Relaxed crystal structures

AcBr3 (P63/m), relaxed in r2SCAN:
{"group": "P6_3/m", "cell": {"a": 8.183, "c": 4.719}, "sites": [["Ac", "2c", "1/3", "2/3", 0.25], ["Br", "6h", 0.3867, 0.0858, 0.25]]}

Rb3Bi (P63/m), relaxed in r2SCAN:
{"group": "P6_3/m", "cell": {"a": 9.699, "c": 6.052}, "sites": [["Bi", "2c", "1/3", "2/3", 0.25], ["Rb", "6h", 0.4128, 0.0914, 0.25]]}

Rb3As (P63/m), relaxed in r2SCAN:
{"group": "P6_3/m", "cell": {"a": 9.113, "c": 5.637}, "sites": [["As", "2c", "1/3", "2/3", 0.25], ["Rb", "6h", 0.4113, 0.09, 0.25]]}

Rb3P (P63/m), relaxed in r2SCAN:
{"group": "P6_3/m", "cell": {"a": 8.938, "c": 5.509}, "sites": [["P", "2c", "1/3", "2/3", 0.25], ["Rb", "6h", 0.4109, 0.0898, 0.25]]}

BI3 (P63/m), relaxed in r2SCAN:
{"group": "P6_3/m", "cell": {"a": 7.204, "c": 7.568}, "sites": [["B", "2c", "1/3", "2/3", 0.25], ["I", "6h", 0.0507, 0.3615, 0.25]]}

AcI3 (P63/m), relaxed in PBEsol:
{"group": "P6_3/m", "cell": {"a": 8.775, "c": 4.863}, "sites": [["Ac", "2c", "1/3", "2/3", 0.25], ["I", "6h", 0.3835, 0.0849, 0.25]]}
